Relaxed point defects in Mg4Ga2N (I41/amd)

Each is one defect in a periodic cell, named by the atoms that it adds and removes. Nearby atoms may have rearranged, and its site needn't be the most stable one. Unless it was free, the lattice is the bulk crystal's, which may come from another functional.

One interstitial H atom (Ga16HMg32N8), relaxed in r2SCAN with the lattice free:
57
Lattice="2.1035 -2.1084 -12.7554 -10.5182 2.1103 12.7551 -12.6235 12.6571 25.5094" pbc="T T T"
Ga -0.013 -1.056 -7.242
Mg -2.106 1.447 -3.279
Mg -4.213 1.052 -1.108
Ga -6.312 1.045 0.788
Ga -2.113 1.068 0.809
Mg -4.209 3.143 1.049
Mg -8.016 1.056 3.098
Mg -4.604 1.057 3.104
N -4.196 3.182 3.175
Mg -6.313 3.549 3.251
Mg -8.407 3.139 5.279
Mg -4.22 3.132 5.282
Ga -6.305 1.051 5.492
Ga -6.333 5.275 5.533
Ga -8.386 5.279 7.197
Mg -6.316 3.136 7.437
Mg -10.523 3.065 7.455
Mg -8.416 2.743 9.477
N -10.515 3.152 9.548
N -6.322 3.171 9.541
Mg -8.418 7.794 9.489
Mg -10.124 5.273 9.591
Mg -6.714 5.273 9.643
Mg -10.518 3.185 11.65
Mg -10.509 7.361 11.664
Ga -12.625 5.262 11.87
Ga -8.421 5.286 11.928
Ga -12.628 7.367 13.514
Ga -8.419 7.393 13.597
Mg -10.524 5.25 13.807
Mg -10.516 9.519 13.798
Mg -14.396 7.384 15.747
Mg -10.844 7.385 15.748
Mg -12.625 4.851 15.949
N -10.535 5.284 15.928
N -14.705 9.479 15.928
N -10.544 9.486 15.924
Mg -12.626 9.928 15.95
H -12.612 7.38 16.841
Mg -14.739 9.526 18.035
Mg -10.512 9.518 18.032
Ga -12.618 7.378 18.551
Ga -14.769 7.387 19.912
Ga -14.747 11.604 19.967
Mg -16.833 9.521 20.198
Mg -12.629 9.588 20.215
Mg -14.728 9.091 22.233
N -16.831 9.483 22.305
N -12.629 9.502 22.311
Mg -16.432 11.601 22.376
Mg -13.038 11.601 22.436
Mg -16.846 9.495 24.417
Ga -18.937 11.594 24.646
Ga -14.737 11.617 24.691
Mg -16.843 11.627 26.562
Mg -18.935 11.227 28.753
Ga -21.019 13.71 32.672
